Relaxed surfaces of Ta3Au2 (I4/mmm)

Miller indices refer to the conventional cell with roughly a = 3.4 Å, c = 15.3 Å. A slab's termination, or an adsorbate's site, needn't be the most stable one. Unless it was free, the lattice is the bulk crystal's, which may come from another functional.

A (001) slab (4 Au and 6 Ta atoms), relaxed in RPBE:
10
Lattice="3.4199 0 0 0 3.4199 0 0 0 28.8743" pbc="T T F"
Au 0 0 7.438
Ta 1.71 1.71 9.02
Ta 0 0 10.543
Ta 1.71 1.71 12.105
Au 0 0 13.642
Au 1.71 1.71 15.232
Ta 0 0 16.769
Ta 1.71 1.71 18.331
Ta 0 0 19.854
Au 1.71 1.71 21.436

A (001) slab with H added as an adsorbate (16 Au, 1 H and 24 Ta atoms), relaxed in RPBE with the first 20 atoms held:
41
Lattice="6.8399 0 0 0 6.8399 0 0 0 28.8743" pbc="T T F"
Au 0 0 6.188
Au 3.42 0 6.188
Au 0 3.42 6.188
Au 3.42 3.42 6.188
Ta 1.71 1.71 7.77
Ta 5.13 1.71 7.77
Ta 1.71 5.13 7.77
Ta 5.13 5.13 7.77
Ta 0 0 9.293
Ta 3.42 0 9.293
Ta 0 3.42 9.293
Ta 3.42 3.42 9.293
Ta 1.71 1.71 10.855
Ta 5.13 1.71 10.855
Ta 1.71 5.13 10.855
Ta 5.13 5.13 10.855
Au 0 0 12.392
Au 3.42 0 12.392
Au 0 3.42 12.392
Au 3.42 3.42 12.392
Au 1.702 1.71 13.983
Au 5.138 1.71 13.983
Au 1.711 5.13 13.974
Au 5.129 5.13 13.974
Ta 0 3.43 15.525
Ta 3.42 3.425 15.51
Ta 0 6.829 15.525
Ta 3.42 6.835 15.51
Ta 1.722 1.71 17.071
Ta 5.118 1.71 17.071
Ta 1.689 5.13 17.07
Ta 5.15 5.13 17.07
Ta 0 0.114 18.634
Ta 0 3.306 18.634
Ta 3.42 3.495 18.559
Ta 3.42 6.765 18.559
Au 1.964 1.71 20.213
Au 4.876 1.71 20.213
Au 1.6 5.13 20.171
Au 5.24 5.13 20.171
H 0 1.71 20.26

A (001) slab with H added as an adsorbate (16 Au, 1 H and 24 Ta atoms), relaxed in RPBE with the first 20 atoms held:
41
Lattice="6.8399 0 0 0 6.8399 0 0 0 28.8743" pbc="T T F"
Au 0 0 6.188
Au 3.42 0 6.188
Au 0 3.42 6.188
Au 3.42 3.42 6.188
Ta 1.71 1.71 7.77
Ta 5.13 1.71 7.77
Ta 1.71 5.13 7.77
Ta 5.13 5.13 7.77
Ta 0 0 9.293
Ta 3.42 0 9.293
Ta 0 3.42 9.293
Ta 3.42 3.42 9.293
Ta 1.71 1.71 10.855
Ta 5.13 1.71 10.855
Ta 1.71 5.13 10.855
Ta 5.13 5.13 10.855
Au 0 0 12.392
Au 3.42 0 12.392
Au 0 3.42 12.392
Au 3.42 3.42 12.392
Au 1.709 1.709 13.986
Au 5.13 1.709 13.985
Au 1.708 5.132 13.986
Au 5.13 5.131 13.985
Ta 0.006 0.001 15.522
Ta 3.418 0 15.53
Ta 0.002 3.42 15.529
Ta 3.413 3.421 15.514
Ta 1.702 1.704 17.096
Ta 5.133 1.706 17.071
Ta 1.703 5.137 17.096
Ta 5.134 5.137 17.071
Ta 3.463 0.002 18.585
Ta 3.438 3.422 18.602
Ta 6.8 3.421 18.588
Ta 6.802 0.001 18.685
Au 5.053 1.741 20.231
Au 1.728 1.788 20.161
Au 1.727 5.061 20.157
Au 5.05 5.101 20.231
H 0.939 0 20.579

A (001) slab with H added as an adsorbate (16 Au, 1 H and 24 Ta atoms), relaxed in RPBE with the first 20 atoms held:
41
Lattice="6.8399 0 0 0 6.8399 0 0 0 28.8743" pbc="T T F"
Au 0 0 6.188
Au 3.42 0 6.188
Au 0 3.42 6.188
Au 3.42 3.42 6.188
Ta 1.71 1.71 7.77
Ta 5.13 1.71 7.77
Ta 1.71 5.13 7.77
Ta 5.13 5.13 7.77
Ta 0 0 9.293
Ta 3.42 0 9.293
Ta 0 3.42 9.293
Ta 3.42 3.42 9.293
Ta 1.71 1.71 10.855
Ta 5.13 1.71 10.855
Ta 1.71 5.13 10.855
Ta 5.13 5.13 10.855
Au 0 0 12.392
Au 3.42 0 12.392
Au 0 3.42 12.392
Au 3.42 3.42 12.392
Au 1.712 1.712 13.985
Au 5.128 1.712 13.985
Au 1.712 5.128 13.985
Au 5.128 5.128 13.985
Ta 0 0 15.502
Ta 3.42 0 15.531
Ta 0 3.42 15.531
Ta 3.42 3.42 15.521
Ta 1.702 1.702 17.085
Ta 5.138 1.702 17.085
Ta 1.702 5.138 17.085
Ta 5.138 5.138 17.085
Ta 3.42 0 18.579
Ta 0 3.42 18.579
Ta 3.42 3.42 18.625
Ta 0 0 18.686
Au 1.767 1.767 20.191
Au 5.073 1.767 20.191
Au 1.767 5.073 20.191
Au 5.073 5.073 20.191
H 0 0 20.65

A (001) slab with Cl added as an adsorbate (16 Au, 1 Cl and 24 Ta atoms), relaxed in RPBE with the first 20 atoms held:
41
Lattice="6.8399 0 0 0 6.8399 0 0 0 28.8743" pbc="T T F"
Au 0 0 6.188
Au 3.42 0 6.188
Au 0 3.42 6.188
Au 3.42 3.42 6.188
Ta 1.71 1.71 7.77
Ta 5.13 1.71 7.77
Ta 1.71 5.13 7.77
Ta 5.13 5.13 7.77
Ta 0 0 9.293
Ta 3.42 0 9.293
Ta 0 3.42 9.293
Ta 3.42 3.42 9.293
Ta 1.71 1.71 10.855
Ta 5.13 1.71 10.855
Ta 1.71 5.13 10.855
Ta 5.13 5.13 10.855
Au 0 0 12.392
Au 3.42 0 12.392
Au 0 3.42 12.392
Au 3.42 3.42 12.392
Au 1.709 1.709 13.99
Au 5.131 1.709 13.99
Au 1.709 5.131 13.99
Au 5.131 5.131 13.99
Ta 0 0 15.526
Ta 3.42 0 15.542
Ta 0 3.42 15.542
Ta 3.42 3.42 15.503
Ta 1.692 1.692 17.093
Ta 5.148 1.692 17.093
Ta 1.692 5.148 17.093
Ta 5.148 5.148 17.093
Ta 3.42 0 18.567
Ta 0 3.42 18.567
Ta 3.42 3.42 18.571
Ta 0 0 18.711
Au 1.861 1.861 20.198
Au 4.979 1.861 20.198
Au 1.861 4.979 20.198
Au 4.979 4.979 20.198
Cl 0 0 21.423

A (001) slab with Cl added as an adsorbate (16 Au, 1 Cl and 24 Ta atoms), relaxed in RPBE with the first 20 atoms held:
41
Lattice="6.8399 0 0 0 6.8399 0 0 0 28.8743" pbc="T T F"
Au 0 0 6.188
Au 3.42 0 6.188
Au 0 3.42 6.188
Au 3.42 3.42 6.188
Ta 1.71 1.71 7.77
Ta 5.13 1.71 7.77
Ta 1.71 5.13 7.77
Ta 5.13 5.13 7.77
Ta 0 0 9.293
Ta 3.42 0 9.293
Ta 0 3.42 9.293
Ta 3.42 3.42 9.293
Ta 1.71 1.71 10.855
Ta 5.13 1.71 10.855
Ta 1.71 5.13 10.855
Ta 5.13 5.13 10.855
Au 0 0 12.392
Au 3.42 0 12.392
Au 0 3.42 12.392
Au 3.42 3.42 12.392
Au 1.71 1.707 13.983
Au 5.13 1.71 13.983
Au 1.71 5.133 13.983
Au 5.13 5.13 13.983
Ta 0.007 0 15.525
Ta 3.413 0 15.525
Ta 0.01 3.42 15.516
Ta 3.41 3.42 15.516
Ta 1.71 1.705 17.098
Ta 5.13 1.713 17.064
Ta 1.71 5.134 17.098
Ta 5.13 5.127 17.064
Ta 3.5 0 18.581
Ta 6.759 0 18.581
Ta 0.024 3.42 18.588
Ta 3.396 3.42 18.588
Au 1.71 1.746 20.195
Au 5.13 1.785 20.209
Au 1.71 5.094 20.195
Au 5.13 5.055 20.209
Cl 1.71 0 22.092
